Relaxed structures: CaV on amorphous ZrO2

The learned potential PET-MAD made the oxide and the electrode by melting and quenching. DFT then relaxed the atoms toward forces of 0.1 eV/Å.

A periodic stack of oxide and electrode (Ca21O84V21Zr42), relaxed in r2SCAN:
168
Lattice="10.5 0 0 0 10.5 0 0 0 25.0422" pbc="T T T"
Zr 4.466 9.708 0.035
Zr 3.817 2.777 0.121
O 7.123 5.699 0.1
Zr 1.55 6.433 0.238
Zr 9.807 9.74 0.653
Zr 0.002 2.768 0.819
Zr 7.224 1.501 0.948
O 8.469 8.043 0.919
O 5.669 3.152 1.131
O 0.87 4.664 1.092
O 0.693 8.161 1.132
O 3.942 0.837 1.235
O 0.66 0.788 1.398
O 8.441 3.215 1.421
O 5.593 8.745 1.601
O 8.138 10.327 1.747
O 5.278 5.994 1.894
O 3.027 3.067 2.045
Zr 7.194 4.824 1.978
O 2.526 6.441 2.191
O 3.017 9.15 2.223
Zr 2.388 0.598 2.555
Zr 7.437 8.52 2.621
Zr 4.31 7.572 2.83
O 6.307 1.325 2.856
O 0.393 3.038 2.947
Zr 1.803 4.587 3.079
O 7.995 6.391 3.069
Zr 1.244 8.034 3.095
Zr 4.853 2.876 3.213
O 9.689 8.423 3.462
O 6.449 4.057 3.615
O 0.579 6.175 3.794
O 9.169 1.14 3.906
O 1.198 10.009 3.887
O 3.468 1.372 4.117
O 3.656 4.487 4.083
O 5.821 7.873 4.097
O 2.942 7.75 4.485
O 7.737 9.542 4.463
Zr 9.25 6.594 4.649
Zr 7.176 1.051 4.698
Zr 10.116 2.834 4.828
Zr 9.868 10.043 4.883
O 1.372 3.941 5.237
O 5.468 2.428 5.272
O 9.364 4.8 5.484
O 8.194 2.596 5.649
O 5.801 10.416 5.886
O 0.35 8.163 5.998
Zr 4.059 0.96 6.107
O 0.112 1.301 6.058
Zr 3.285 4.344 6.058
Zr 6.368 8.422 6.069
O 8.094 7.352 6.172
Zr 2.454 8.061 6.358
Zr 6.664 3.711 6.477
O 5.123 5.05 6.533
O 2.673 10.065 6.7
O 2.442 5.978 6.993
O 4.515 8.043 6.966
O 3.168 2.554 7.087
V 8.773 1.592 7.297
Ca 0.303 5.039 7.252
V 6.727 0.388 7.751
Ca 9.338 8.491 7.793
Ca 1.368 1.052 7.963
Ca 4.524 6.216 8.399
V 4.628 2.226 8.698
V 4.662 9.432 8.654
V 7.251 2.66 8.904
V 8.597 0.426 9.564
V 9.715 2.724 9.681
Ca 7.885 5.63 9.75
V 6.946 8.995 9.876
V 5.08 3.207 10.147
V 5.963 0.641 10.347
V 4.516 8.711 10.39
Ca 2.018 4.024 10.531
V 0.083 9.889 10.773
V 9.296 8.633 10.934
V 7.562 2.401 11.225
Ca 3.015 0.723 11.386
V 10.015 1.989 11.439
Ca 1.731 7.42 11.843
V 8.22 0.23 12.072
V 6.147 9.592 12.138
Ca 5.187 5.986 12.283
Ca 9.306 4.765 12.768
Ca 5.544 2.162 13.498
Ca 8.041 7.915 13.886
Ca 0.582 10.373 14.014
V 8.828 2.046 14.245
Ca 1.691 3.559 14.316
V 8.202 0.46 14.729
Ca 4.482 9.107 14.785
Ca 1.242 7.056 15.895
Ca 4.672 5.439 16.098
Ca 8.159 4.758 16.319
Ca 6.421 1.534 16.857
Ca 2.498 1.396 17.024
V 9.572 1.597 16.962
V 10.452 3.16 17.185
Ca 8.988 8.668 17.37
O 6.78 3.557 17.875
O 8.646 6.468 17.933
O 0.598 7.67 18.059
O 4.917 5.608 18.327
O 8.257 1.289 18.575
O 5.577 0.521 18.667
O 7.191 8.653 18.72
Zr 10.385 5.691 18.835
Zr 6.824 6.622 18.773
O 3.643 2.422 18.878
O 1.985 0.325 18.982
O 2.016 5.517 19.157
Zr 8.482 3.209 19.349
O 0.076 3.521 19.321
Zr 5.307 3.626 19.269
Zr 1.06 9.114 19.394
O 3.183 8.661 19.579
Zr 2.078 3.571 19.746
Zr 3.677 6.659 19.707
O 9.542 9.537 19.734
Zr 7.268 10.371 19.711
Zr 3.914 0.185 19.756
O 7.005 4.883 20.101
O 5.575 7.275 20.257
O 3.958 4.589 20.557
O 6.114 2.546 20.825
O 10.185 5.953 20.768
O 5.641 10.091 21.1
O 3.429 1.167 21.42
O 0.932 8.717 21.426
O 8.863 3.43 21.462
O 8.074 0.485 21.627
O 3.496 6.958 21.715
O 1.742 3.629 21.812
Zr 9.486 9.462 21.838
Zr 6.795 4.313 22.141
Zr 5.674 8.112 22.104
O 7.779 8.238 22.062
O 0.094 0.807 22.274
Zr 3.363 4.896 22.543
Zr 5.476 1.331 22.594
Zr 10.265 5.077 22.6
O 8.216 5.575 22.748
O 5.443 5.767 22.802
Zr 8.996 1.975 22.882
Zr 2 1.228 22.973
O 4.618 3.25 23.031
Zr 2.317 8.219 22.97
O 4.221 9.218 23.012
O 1.701 5.991 23.153
O 7.067 2.573 23.353
O 9.514 9.049 23.837
O 3.926 1.084 23.903
O 10.03 3.446 23.87
O 1.856 9.973 23.9
Zr 8.243 7.241 24.09
O 6.132 7.931 24.13
O 10.09 6.377 24.235
O 6.182 0.384 24.549
O 1.838 2.445 24.585
O 3.551 4.905 24.713
O 9.106 1.197 24.872
Zr 5.155 6.277 24.921
O 3.442 7.608 24.871

A periodic stack of oxide and electrode (Ca21O84V21Zr42), relaxed in r2SCAN:
168
Lattice="10.5 0 0 0 10.5 0 0 0 25.1086" pbc="T T T"
Zr 6.574 5.466 0.012
O 2.821 1.828 0.09
O 8.112 9.881 0.148
Zr 1.836 3.543 0.243
Zr 6.764 1.061 0.359
O 5.659 9.721 0.384
Zr 9.156 3.375 0.58
O 0.115 5.042 0.74
O 10.393 7.572 0.898
O 0.365 2.588 1.349
O 2.456 6.665 1.267
O 7.864 4.649 1.524
Zr 9.166 9.041 1.604
O 0.5 10.186 1.6
O 3.234 4.052 1.738
Zr 2.085 8.866 1.72
O 8.42 1.763 1.776
O 5.926 2.24 1.9
Zr 3.899 1.986 2.008
O 5.699 5.953 1.999
O 3.502 10.331 1.969
Zr 0.491 6.163 2.468
O 7.924 7.846 2.736
Zr 3.787 5.853 2.764
Zr 10.463 1.233 2.896
O 1.953 1.799 3.181
Zr 7.404 5.759 3.201
O 0.831 8.066 3.169
O 3.498 7.983 3.308
O 9.079 10.17 3.374
O 6.533 10.446 3.549
Zr 7.199 1.984 3.557
O 9.455 5.643 3.678
Zr 4.554 9.8 3.827
O 1.977 5.723 3.851
O 4.401 1.413 4.009
O 6.715 4.007 4.025
O 9.182 2.49 4.066
Zr 7.712 8.972 4.542
O 4.571 5.452 4.771
O 0.471 0.854 5.1
Zr 2.57 1.618 5.08
O 7.384 6.837 5.075
Zr 1.74 7.881 5.079
O 2.969 10.001 5.108
O 5.607 8.718 5.232
O 9.762 8.304 5.254
O 6.869 2.047 5.656
O 1.35 3.325 5.823
Zr 9.377 6.318 5.848
Zr 9.959 2.723 5.912
Zr 5.692 3.698 5.871
Zr 2.67 5.023 5.875
O 3.761 3.054 6.067
O 0.89 6.252 6.167
Zr 5.43 6.844 6.202
O 3.324 7.188 6.366
O 9.161 4.391 6.535
O 8.039 9.748 6.473
Zr 10.129 10.012 6.465
O 1.256 8.895 6.847
O 6.536 5.215 6.953
Ca 3.491 9.415 7.332
O 9.54 1.422 7.402
Ca 7.238 1.11 7.595
O 9.027 6.899 7.73
V 3.456 6.346 8.316
Ca 3.171 2.856 8.377
Ca 0.581 7.463 8.509
Ca 7.617 8.368 8.533
V 5.437 5.146 8.572
Ca 8.492 4.875 8.663
Ca 10.322 1.138 9.622
V 4.785 7.421 9.753
V 2.605 9.89 10.294
V 6.128 3.695 10.428
Ca 5.069 0.903 10.504
V 3.737 4.917 10.522
V 1.214 4.716 10.708
V 2.429 7.108 10.815
V 6.344 5.556 11.061
V 1.256 9.229 11.581
V 2.379 2.485 11.77
V 4.004 8.733 12.045
Ca 7.108 8.884 12.078
Ca 8.817 3.5 12.223
V 1.899 4.997 12.502
V 4.438 6.438 12.498
Ca 9.863 6.845 12.484
V 4.653 4.148 12.574
V 2.969 0.031 12.872
V 2.221 7.805 13.306
V 2.706 2.688 13.565
Ca 0.04 0.713 13.904
Ca 5.903 1.495 13.883
V 3.117 5.865 14.429
Ca 6.524 5.619 14.735
V 4.307 8.273 14.709
Ca 0.188 4.718 15.721
Ca 7.666 8.859 15.786
Ca 0.983 8.254 15.92
Ca 3.309 0.286 16.301
Ca 3.782 3.788 16.431
V 4.069 7.702 16.451
O 3.738 1.955 17.623
O 4.227 9.35 17.877
O 0.6 4.644 17.962
O 7.763 8.935 17.97
Ca 0.138 1.181 18.393
Zr 2.114 6.133 18.562
O 3.334 4.438 18.741
O 8.961 2.756 18.809
O 5.794 3.355 18.87
Ca 5.336 5.577 18.931
Zr 9.478 8.365 18.87
Zr 5.942 9.081 18.884
O 8.849 6.142 19.25
Zr 2.647 9.088 19.308
Zr 3.834 2.633 19.417
O 0.959 7.781 19.435
Zr 9.915 4.45 19.522
O 6.434 0.433 19.692
O 2.265 1.006 19.694
O 3.599 7.172 19.655
Zr 7.235 2.362 19.794
O 9.588 10.271 19.78
O 6.341 7.355 20.009
O 1.181 5.57 20.532
O 4.56 9.382 20.566
O 9.13 8.055 20.895
O 7.95 4.131 21.014
O 0.07 3.227 21.113
O 5.243 2.276 21.163
Zr 7.956 6.317 21.177
O 1.369 9.484 21.301
O 4.899 5.273 21.445
O 2.742 3.092 21.49
O 7.994 1.497 21.57
Zr 4.798 7.468 21.564
Zr 1.768 0.989 21.66
Zr 0.776 7.53 21.711
Zr 5.588 0.287 21.832
Zr 9.223 10.04 21.786
Zr 1.355 4.464 22.237
O 9.716 5.848 22.158
O 2.911 7.314 22.289
O 10.396 1.004 22.529
O 7.322 9.71 22.462
O 3.419 0.623 22.62
Zr 9.014 2.921 22.564
Zr 4.595 3.713 22.566
O 6.712 7.005 22.596
O 4.955 9.037 23.05
O 10.022 8.342 23.171
O 1.165 6.246 23.555
O 5.646 1.161 23.713
O 2.959 4.489 23.749
O 0.323 3.432 23.766
O 5.762 3.976 24.139
O 8.451 4.752 24.12
Zr 6.704 8.604 24.119
O 8.238 2.166 24.313
Zr 9.73 6.458 24.287
Zr 3.035 6.94 24.329
Zr 3.96 0.106 24.639
O 5.001 6.76 24.563
O 2.673 8.865 24.854
O 7.849 7.149 25.042

A periodic stack of oxide and electrode (Ca21O84V21Zr42), relaxed in r2SCAN:
168
Lattice="10.5 0 0 0 10.5 0 0 0 24.8208" pbc="T T T"
Zr 4.611 0.738 0.057
Zr 7.742 2.147 0.21
Zr 3.975 4.02 0.249
O 9.546 3.287 0.333
O 1.643 8.21 0.363
O 9.428 8.484 0.729
O 8.715 0.414 0.87
O 0.848 1.01 0.872
O 7.722 6.118 1.036
Zr 5.592 6.656 1.475
O 3.433 10.447 1.524
O 6.046 0.625 1.639
O 3.526 5.539 1.558
O 0.138 5.899 1.579
O 1.365 3.488 1.784
O 4.226 8.112 1.819
O 6.837 8.444 1.793
O 7.543 3.018 2.028
O 4.093 2.975 2.122
Zr 2.395 1.709 2.224
Zr 9.028 7.131 2.226
Zr 9.687 3.81 2.319
Zr 2.134 8.719 2.297
Zr 10.047 0.032 2.406
Zr 5.179 9.581 2.836
Zr 2.176 5.073 3.028
Zr 5.82 2.329 3.057
O 0.107 8.521 3.154
O 1.597 0.07 3.262
O 10.089 2.055 3.269
O 8.641 5.248 3.307
O 5.779 6.19 3.374
O 2.081 6.991 3.487
O 4.504 0.835 3.805
O 0.398 4.472 4.112
O 3.568 8.988 4.183
O 9.011 10.155 4.173
O 2.349 2.374 4.322
O 7.23 1.747 4.479
O 8.587 7.427 4.504
O 6.296 9.111 4.591
O 5.358 3.458 4.686
O 3.107 5.122 4.853
Zr 6.535 7.002 4.924
Zr 2.734 0.228 5.102
Zr 0.399 2.534 5.235
Zr 9.336 5.473 5.186
Zr 10.263 8.78 5.295
Zr 3.066 7.191 5.358
Zr 7.526 10.473 5.428
O 0.701 0.626 5.761
O 9.121 3.471 5.885
O 7.322 5.392 5.95
Zr 6.964 3.206 5.981
Zr 3.566 3.404 5.994
O 1.842 8.867 6.02
O 0.134 6.768 6.052
O 4.922 7.065 6.127
O 3.658 1.35 6.528
O 8.873 9.483 6.633
O 1.544 3.469 6.657
O 7.178 1.362 7.026
O 5.34 3.574 7.222
Ca 1.08 5.387 7.75
Ca 5.285 5.764 8.007
Ca 9.004 0.557 8.307
Ca 5.169 1.492 8.279
Ca 1.867 9.059 8.332
Ca 1.593 2.519 9.861
Ca 9.033 7.59 9.902
Ca 8.015 3.797 10.204
Ca 2.977 5.956 10.858
V 0.221 10.314 10.921
Ca 3.669 9.762 11.263
Ca 7.093 10.445 11.506
V 10.421 5.223 11.859
V 9.8 1.926 12.023
V 0.847 8.1 11.985
Ca 4.695 2.994 12.448
V 1.589 1.057 12.512
Ca 6.668 6.245 12.566
V 9.311 7.207 13.037
V 9.627 9.986 12.972
V 8.985 3.703 13.227
V 1.076 3.735 13.251
V 1.387 6.447 13.395
V 1.428 9.773 13.91
V 3.717 0.632 14.108
V 8.121 1.276 14.095
Ca 4.25 8.053 14.192
V 5.465 0.534 14.368
V 0.197 1.757 14.457
V 7.812 9.419 14.514
V 10.169 5.281 14.585
V 10.425 8.092 14.722
V 9.935 0.18 15.62
V 8.619 6.911 15.686
Ca 6.589 4.104 15.802
Ca 2.591 5.038 16.02
Ca 2.533 1.576 16.847
V 9.187 9.057 16.77
Ca 1.934 8.496 16.895
Ca 9.572 3.238 17.049
Ca 6.819 0.738 17.303
Ca 6.037 7.47 17.375
O 1.611 6.299 17.7
O 6.866 3.534 18.132
O 3.869 4.572 18.113
Zr 10.132 6.545 18.133
O 3.915 7.902 18.198
O 2.259 10.288 18.244
O 4.666 1.39 18.277
O 0.653 2.283 18.343
O 10.356 8.677 18.289
O 6.199 9.46 18.749
Zr 0.275 0.158 18.796
Zr 4.193 9.893 18.826
O 9.717 4.577 19.016
Zr 5.004 3.236 19.075
Zr 3.014 6.283 19.196
O 6.51 6.496 19.436
Zr 8.127 8.783 19.353
Zr 7.772 4.951 19.701
Zr 0.453 3.176 20.145
O 9.22 7.13 20.062
O 1.701 4.842 20.287
O 2.105 7.791 20.267
O 9.294 10.182 20.333
O 1.173 1.099 20.479
O 3.877 2.662 20.74
O 6.247 3.9 20.678
O 3.865 10.148 20.811
O 9.22 2.612 20.918
O 4.137 5.733 20.854
O 6.695 1.087 21.182
O 7.132 8.591 21.28
Zr 5.886 6.677 21.487
Zr 2.699 1.261 21.723
O 7.857 5.772 21.703
Zr 8.738 0.9 21.892
Zr 2.729 4.716 22.075
Zr 2.526 8.348 22.064
Zr 5.671 9.914 22.112
O 1.524 2.954 22.237
Zr 9.059 7.552 22.188
O 4.597 8.127 22.178
Zr 5.849 2.727 22.325
O 4.562 1.082 22.818
O 0.527 8.048 22.848
O 4.271 3.89 23.008
O 2.511 6.524 22.974
O 2.115 10.192 23.023
O 9.028 9.494 23.124
O 10.173 1.289 23.339
O 7.535 3.399 23.315
O 9.645 6.023 23.54
O 7.228 0.675 23.557
O 7.365 7.546 23.58
Zr 7.53 5.446 23.847
O 1.868 4.549 24.209
O 5.497 9.516 24.189
Zr 0.333 9.797 24.313
Zr 0.863 2.642 24.369
Zr 0.907 6.457 24.41
O 2.923 2.116 24.788
O 5.62 2.54 24.751
O 5.574 5.293 24.793
Zr 7.575 9.306 24.765

A periodic stack of oxide and electrode (Ca21O84V21Zr42), relaxed in r2SCAN:
168
Lattice="10.5 0 0 0 10.5 0 0 0 24.4382" pbc="T T T"
O 7.964 0.033 0.004
O 6.001 3.729 0.028
Zr 7.564 5.213 0.132
Zr 7.133 8.632 0.081
Zr 3.356 9.492 0.102
O 8.46 3.056 0.202
Zr 6.638 1.741 0.356
Zr 3.97 6.012 0.502
O 1.753 6.324 0.846
O 10.307 1.457 1.093
O 8.4 7.156 1.199
O 0.274 4.019 1.321
O 3.81 7.942 1.356
O 10.118 9.329 1.514
O 2.364 10.463 1.478
O 3.262 4.372 1.71
O 5.095 1.543 1.823
O 7.888 4.556 2.115
O 5.445 6.049 2.082
O 6.42 9.017 2.067
O 7.614 1.566 2.195
Zr 9.202 2.951 2.318
Zr 0.77 0.314 2.586
Zr 1.375 5.216 2.584
Zr 3.821 2.749 2.898
Zr 9.2 8.076 2.924
Zr 4.813 7.852 3.089
O 0.368 6.937 3.191
Zr 6.317 0.329 3.256
O 2.094 1.798 3.45
Zr 6.741 5.371 3.55
O 10 1.607 3.762
O 10.291 4.222 3.843
O 2.996 6.891 3.813
O 4.61 9.647 3.929
O 5.155 4.003 3.996
O 8.279 6.646 4.148
O 0.279 9.428 4.127
O 2.424 4.304 4.24
O 7.965 9.345 4.226
O 4.844 1.553 4.403
O 5.505 6.677 4.746
O 7.335 1.283 4.819
O 7.624 4.111 4.948
Zr 1.516 7.82 4.94
Zr 0.954 2.801 5.051
Zr 9.091 0.346 5.348
Zr 3.875 5.369 5.273
Zr 6.133 2.781 5.588
Zr 9.264 5.327 5.596
Zr 4.158 0.096 5.771
O 0.185 6.812 5.964
O 2.53 9.28 6.018
Zr 7.451 8.272 6.153
O 0.163 1.361 6.271
O 5.548 9.16 6.414
O 0.203 4.114 6.512
O 2.828 6.52 6.493
O 9.25 9.256 6.646
O 5.01 4.288 6.683
O 7.943 6.398 6.779
O 5.312 1.433 6.931
Ca 0.961 10.14 7.594
Ca 3.937 8.066 7.815
Ca 1.153 5.842 7.893
V 6.429 10.341 7.863
Ca 6.55 5.276 8.044
Ca 9.874 2.657 8.082
Ca 3.888 2.711 8.196
V 8.196 10.169 8.19
V 4.003 10.487 10.104
V 10.169 0.518 10.436
V 2.567 9.487 10.363
V 1.786 1.538 10.464
Ca 7.108 1.837 10.455
Ca 6.556 8.691 10.466
V 0.183 8.512 10.58
Ca 8.951 5.779 10.664
V 1.174 7.075 11.035
Ca 4.161 5.84 11.201
V 10.196 2.952 11.366
V 1.269 4.125 11.377
V 8.72 10.065 12.22
V 1.121 0.336 12.263
Ca 3.969 2.409 12.588
Ca 3.996 9.193 13.17
V 7.42 10.472 13.327
V 9.777 1.673 13.522
V 1.161 2.619 13.494
V 1.859 5.427 13.457
Ca 7.523 3.586 13.554
V 10.3 4.848 13.586
Ca 7.677 7.252 13.637
Ca 0.368 8.255 13.689
V 1.535 4.33 15.384
V 10.303 3.362 15.804
Ca 5.843 1.258 15.875
Ca 4.92 4.833 15.923
Ca 2.041 0.853 16.015
V 8.361 5.199 16.041
Ca 9.267 10.078 16.074
V 10.028 6.159 16.184
Ca 5.729 8.115 16.289
Ca 2.355 7.397 16.37
O 4.276 6.58 17.104
O 6.98 5.445 17.444
O 0.433 2.78 17.685
O 0.451 10.238 17.66
O 6.433 1.687 18.045
O 2.836 1.162 18.175
O 6.667 8.193 18.227
O 10.382 6.734 18.252
O 4.903 4.107 18.433
Zr 6.979 3.602 18.484
Zr 0.288 4.652 18.536
Zr 8.16 6.832 18.497
O 2.578 8.106 18.617
Zr 6.833 10.204 18.618
Zr 4.034 6.119 19.019
Zr 0.479 8.608 18.995
Zr 0.605 1.256 19.052
O 2.416 4.757 19.138
Zr 3.643 9.917 19.099
Zr 3.55 2.772 19.244
O 8.719 4.652 19.199
O 8.901 8.977 19.249
O 9.172 1.529 19.484
O 5.601 6.204 20.245
O 1.654 10.123 20.166
O 1.703 2.473 20.347
O 4.166 1.126 20.503
O 7.021 3.331 20.619
O 0.229 5.02 20.671
O 8.323 6.81 20.688
O 7.028 10.45 20.672
O 3.141 6.688 20.888
O 4.314 8.909 20.901
O 0.214 8.246 20.991
O 3.828 3.673 21.113
Zr 8.268 1.607 21.254
Zr 8.679 4.88 21.287
Zr 8.587 8.757 21.314
Zr 2.067 4.988 21.444
Zr 2.172 8.452 21.778
Zr 5.267 0.014 22.019
O 9.352 0.066 22.042
Zr 5.18 7.029 22.044
O 9.39 3.067 22.109
Zr 2.54 1.809 22.172
Zr 5.488 3.596 22.382
O 6.613 8.618 22.356
O 7.009 5.086 22.521
O 6.654 1.684 22.642
O 1.33 6.542 22.613
O 3.097 10.297 22.614
O 1.726 3.656 22.964
O 4.264 5.283 23.017
O 4.285 2.021 23.127
O 0.852 1.277 23.249
O 3.643 7.786 23.278
O 9.084 8.345 23.42
O 9.436 5.404 23.561
O 1.197 8.915 23.698
Zr 10.469 3.058 23.906
Zr 10.033 10.303 24.026
Zr 0.2 7.014 24.103
O 5.328 10.086 24.114
O 6.068 6.818 24.154

A periodic stack of oxide and electrode (Ca21O84V21Zr42), relaxed in r2SCAN:
168
Lattice="10.5 0 0 0 10.5 0 0 0 24.2403" pbc="T T T"
O 1.318 5.08 0.213
Zr 9.829 0.467 0.257
Zr 4.937 0.856 0.317
Zr 9.931 6.051 0.425
Zr 2.219 3.088 0.499
Zr 7.67 3.1 0.713
O 3.756 6.969 0.712
O 1.037 9.866 0.65
O 3.73 4.434 0.877
O 6.202 7.247 1.036
O 0.8 1.804 1.221
O 3.563 9.591 1.155
O 6.25 9.83 1.188
O 0.963 7.26 1.309
O 9.217 4.389 1.423
O 6.337 4.566 1.588
O 8.763 1.642 1.71
O 3.515 1.738 1.748
O 8.988 9.65 1.717
O 6.168 1.822 1.788
Zr 2.518 5.769 1.948
O 8.851 6.91 1.95
Zr 2.074 0.318 2.243
Zr 4.932 8.213 2.245
O 1.507 4.039 2.589
Zr 7.485 0.256 2.694
Zr 10.031 3.007 3.029
Zr 7.892 5.382 3.076
Zr 5.603 3.23 3.249
O 3.2 7.317 3.199
Zr 9.67 8.265 3.204
O 3.962 4.653 3.49
O 0.813 9.578 3.49
O 5.822 9.512 3.65
O 1.461 1.664 3.74
O 5.81 6.997 3.745
O 3.284 10.082 3.89
O 8.305 9.462 4.191
O 9.258 1.421 4.282
O 6.532 1.46 4.28
Zr 2.432 3.416 4.456
O 8.444 6.918 4.501
O 6.392 4.612 4.564
Zr 2.275 8.417 4.716
O 4.25 2.405 4.754
O 0.45 7.482 4.838
Zr 4.801 0.388 4.98
O 0.36 3.557 4.952
Zr 6.842 8.195 5.076
Zr 4.509 5.932 5.15
Zr 0.497 0.569 5.282
O 2.361 5.394 5.349
Zr 10.31 5.532 5.256
O 3.977 7.878 5.767
Zr 7.975 1.013 5.865
O 6.443 10.005 6.208
Zr 7.597 4.908 6.346
O 1.757 9.653 6.289
O 6.418 6.751 6.467
O 9.463 10.154 6.533
O 7.174 2.811 6.687
O 3.952 0.669 6.769
V 0.317 2.978 6.837
O 4.592 4.918 6.919
O 9.214 6.185 6.977
Ca 4.919 2.724 7.147
Ca 10.421 8.259 7.272
V 1.974 1.14 7.482
Ca 2.392 5.037 7.666
Ca 3.671 9.146 7.703
V 9.96 0.754 8.081
V 8.565 2.777 8.086
V 9.871 4.878 8.216
Ca 5.697 6.119 8.635
V 0.569 2.715 9.32
Ca 7.04 10.37 9.285
V 1.686 0.429 9.738
V 8.552 4.135 10.234
V 10.119 0.026 10.51
Ca 3.834 2.524 10.502
Ca 1.884 7.358 10.512
Ca 9.039 7.232 10.564
V 8.994 2.119 10.688
V 0.225 4.425 11.039
V 1.1 2.084 11.764
Ca 4.368 9.441 12.081
V 1.082 9.99 12.271
Ca 6.659 1.96 12.862
V 9.731 3.417 12.858
V 9.94 1.104 13.107
Ca 2.683 4.724 13.084
Ca 6.834 5.491 13.064
V 10.162 5.868 13.338
Ca 8.325 9.056 13.253
V 0.514 7.439 13.405
V 3.136 1.395 13.509
V 1.767 9.667 14.171
V 1.58 2.021 14.516
Ca 4.346 7.662 15.412
V 2.89 0.155 15.716
Ca 9.102 2.936 15.899
Ca 6.462 0.122 16.079
Ca 4.678 3.389 16.222
Ca 1.503 5.969 16.158
Ca 8.561 6.841 16.323
Ca 10.269 10.177 16.672
O 8.361 0.988 17.122
O 2.036 0.072 17.498
O 3.102 7.133 17.46
Zr 2 2.18 17.555
O 10.366 6.324 17.648
O 4.035 1.861 18.039
O 1.965 4.398 17.996
O 0.028 2.49 18.083
O 8.598 3.991 18.123
O 6.963 6.698 18.072
O 5.552 9.639 18.108
O 4.845 4.746 18.158
O 8.934 8.698 18.241
Zr 3.322 9.043 18.257
Zr 6.781 4.763 18.726
O 6.575 2.574 18.805
Zr 0.026 4.58 18.805
Zr 8.564 1.839 18.893
Zr 7.053 8.495 18.949
Zr 3.328 5.728 19.056
Zr 5.304 0.973 19.309
Zr 10.393 7.62 19.327
O 1.486 8.906 19.285
O 7.326 0.131 19.811
O 1.313 6.207 19.943
O 4.284 7.406 19.877
O 9.111 6.159 20.044
O 9.942 0.765 20.141
O 3.83 10.043 20.153
O 1.914 1.629 20.74
O 0.221 3.961 20.659
O 6.756 4.971 20.703
O 3.044 4.542 20.757
Zr 1.422 10.193 20.902
O 5.109 2.016 21.038
O 7.474 8.243 20.974
O 8.305 2.511 21.065
O 10.191 8.718 21.093
Zr 8.705 10.026 21.34
Zr 3.33 2.757 21.668
Zr 4.201 8.354 21.719
Zr 10.263 2.359 21.801
Zr 8.1 6.248 21.81
Zr 1.443 5.374 21.94
Zr 6.553 3.243 21.951
O 2.484 9.408 22.425
O 0.087 0.403 22.499
O 2.632 6.947 22.516
O 10.02 5.692 22.583
O 1.56 3.36 22.735
O 4.798 4.16 22.681
O 5.698 7.08 22.7
O 5.244 9.698 22.979
O 7.337 4.68 23.305
O 8.209 10.102 23.284
O 3.448 1.823 23.49
O 8.444 7.316 23.533
O 6.403 2.014 23.576
O 9.308 2.402 23.585
Zr 6.825 8.567 23.828
Zr 5.266 5.508 24.166
Zr 2.283 8.363 24.221
